Relaxed structures: P63/mmc GaS(0001) on P63/mmc BN(0001)

4 cells of GaS(0001) on 9 of BN(0001), with [1-210] along [11-20]; the film is strained by +4.9% and +4.9% in the plane and −2.8% along its normal. The learned potential PET-MAD placed the film on the substrate, for up to three pairs of terminations. DFT then relaxed up to 6 Å on each side of the interface, with the rest of the substrate held and the rest of the film rigid, and the same atoms of each slab alone.

The interface (54 B, 24 Ga, 54 N and 24 S atoms), relaxed in r2SCAN+rVV10:
156
Lattice="7.5069 0 0 -3.7534 6.5011 0 0 0 53.76" pbc="T T F"
N 1.268 0.723 7.183
N 3.77 0.723 7.183
N 6.272 0.723 7.183
B 0.017 1.445 7.184
B 2.519 1.445 7.184
B 5.021 1.445 7.184
N 0.016 2.89 7.183
N 2.519 2.89 7.183
N 5.021 2.89 7.183
B -1.234 3.612 7.184
B 1.268 3.612 7.184
B 3.77 3.612 7.184
N -1.235 5.057 7.183
N 1.268 5.057 7.183
N 3.77 5.057 7.183
B -2.486 5.779 7.184
B 0.017 5.779 7.184
B 2.519 5.779 7.184
B 1.242 0.713 10.507
B 3.744 0.713 10.507
B 6.246 0.713 10.507
N -0.01 1.436 10.507
N 2.493 1.436 10.507
N 4.995 1.436 10.507
B -0.01 2.88 10.507
B 2.493 2.88 10.507
B 4.995 2.88 10.507
N -1.261 3.603 10.507
N 1.241 3.603 10.507
N 3.744 3.603 10.507
B -1.261 5.047 10.507
B 1.242 5.047 10.507
B 3.744 5.047 10.507
N -2.512 5.77 10.507
N -0.01 5.77 10.507
N 2.492 5.77 10.507
N 1.251 0.722 13.875
N 3.753 0.722 13.875
N 6.256 0.722 13.875
B 0 1.445 13.875
B 2.502 1.445 13.875
B 5.005 1.445 13.875
N 0 2.889 13.875
N 2.502 2.889 13.875
N 5.005 2.889 13.875
B -1.251 3.612 13.875
B 1.251 3.612 13.875
B 3.753 3.612 13.875
N -1.251 5.056 13.875
N 1.251 5.056 13.875
N 3.753 5.056 13.875
B -2.502 5.779 13.875
B 0 5.779 13.875
B 2.502 5.779 13.875
B 1.251 0.722 17.111
B 3.753 0.722 17.111
B 6.256 0.722 17.111
N 0 1.445 17.111
N 2.502 1.445 17.111
N 5.005 1.445 17.111
B 0 2.889 17.111
B 2.502 2.889 17.111
B 5.005 2.889 17.111
N -1.251 3.612 17.111
N 1.251 3.612 17.111
N 3.753 3.612 17.111
B -1.251 5.056 17.111
B 1.251 5.056 17.111
B 3.753 5.056 17.111
N -2.502 5.779 17.111
N 0 5.779 17.111
N 2.502 5.779 17.111
N 3.761 0.732 20.45
N 6.263 0.732 20.45
B 0.008 1.455 20.449
B 2.51 1.455 20.449
B 5.012 1.455 20.449
N 0.008 2.899 20.448
N 2.51 2.899 20.448
N 5.012 2.899 20.45
B -1.243 3.622 20.449
B 1.259 3.622 20.449
B 3.761 3.622 20.449
N 1.259 5.066 20.448
B 0.008 5.789 20.449
B 2.51 5.789 20.449
N 1.259 0.732 20.451
N -1.243 5.066 20.451
N 3.761 5.066 20.451
B -2.494 5.789 20.45
B 0.002 2.909 23.738
B 2.502 2.909 23.74
N 1.252 3.631 23.707
B 1.252 5.074 23.74
B 1.252 0.742 23.767
B 3.754 0.741 23.776
B 6.258 0.741 23.777
N 0.002 1.464 23.76
N 2.503 1.464 23.761
N 5.006 1.464 23.793
B 5.006 2.909 23.777
N -1.249 3.631 23.76
N 3.754 3.631 23.763
B -1.249 5.075 23.767
B 3.754 5.075 23.769
N -2.501 5.798 23.787
N 0.002 5.797 23.761
N 2.503 5.797 23.763
S 3.16 0.399 27.103
S 6.914 0.398 27.102
S 1.283 3.649 27.104
S 5.037 3.65 27.102
Ga 1.283 1.481 28.091
Ga 5.037 1.483 28.09
Ga -0.594 4.733 28.09
Ga 3.16 4.733 28.091
Ga 1.283 1.481 30.531
Ga 5.037 1.481 30.531
Ga -0.594 4.732 30.531
Ga 3.16 4.732 30.531
S 3.16 0.398 31.519
S 6.913 0.398 31.519
S 1.283 3.648 31.519
S 5.037 3.648 31.519
S 1.289 1.484 34.602
S 5.042 1.484 34.602
S -0.588 4.735 34.602
S 3.166 4.735 34.602
Ga 3.165 0.4 35.599
Ga 6.919 0.4 35.599
Ga 1.288 3.651 35.599
Ga 5.042 3.651 35.599
Ga 3.166 0.398 38.04
Ga 6.92 0.398 38.04
Ga 1.289 3.649 38.04
Ga 5.043 3.649 38.04
S 1.29 1.482 39.036
S 5.043 1.482 39.036
S -0.587 4.732 39.036
S 3.166 4.732 39.036
S 3.169 0.404 42.125
S 6.923 0.404 42.125
S 1.292 3.655 42.125
S 5.046 3.655 42.125
Ga 1.295 1.489 43.124
Ga 5.048 1.489 43.124
Ga -0.582 4.74 43.124
Ga 3.172 4.74 43.124
Ga 1.292 1.49 45.574
Ga 5.045 1.49 45.574
Ga -0.585 4.741 45.574
Ga 3.168 4.741 45.574
S 3.168 0.407 46.582
S 6.922 0.407 46.582
S 1.292 3.658 46.582
S 5.045 3.658 46.582

The strained slab of P63/mmc GaS(0001) alone (24 Ga and 24 S atoms), relaxed in r2SCAN+rVV10:
48
Lattice="7.5069 0 0 -3.7534 6.5011 0 0 0 33.6" pbc="T T F"
S 3.16 0.398 7.07
S 6.913 0.398 7.07
S 1.283 3.648 7.071
S 5.036 3.649 7.071
Ga 1.283 1.481 8.061
Ga 5.036 1.481 8.062
Ga -0.594 4.732 8.062
Ga 3.159 4.732 8.062
Ga 1.284 1.481 10.506
Ga 5.037 1.481 10.506
Ga -0.593 4.732 10.506
Ga 3.16 4.732 10.506
S 3.16 0.398 11.497
S 6.914 0.398 11.497
S 1.284 3.649 11.497
S 5.037 3.649 11.497
S 1.289 1.485 14.579
S 5.043 1.485 14.579
S -0.588 4.735 14.579
S 3.166 4.735 14.579
Ga 3.166 0.4 15.577
Ga 6.919 0.4 15.577
Ga 1.289 3.651 15.577
Ga 5.042 3.651 15.577
Ga 3.166 0.398 18.018
Ga 6.92 0.398 18.018
Ga 1.29 3.649 18.018
Ga 5.043 3.649 18.018
S 1.29 1.482 19.014
S 5.043 1.482 19.014
S -0.587 4.732 19.014
S 3.167 4.732 19.014
S 3.17 0.405 22.102
S 6.923 0.405 22.102
S 1.293 3.655 22.102
S 5.046 3.655 22.102
Ga 1.295 1.49 23.102
Ga 5.049 1.49 23.102
Ga -0.582 4.74 23.102
Ga 3.172 4.74 23.102
Ga 1.292 1.49 25.552
Ga 5.045 1.49 25.552
Ga -0.585 4.741 25.552
Ga 3.169 4.741 25.552
S 3.169 0.408 26.56
S 6.922 0.408 26.56
S 1.292 3.658 26.56
S 5.045 3.658 26.56
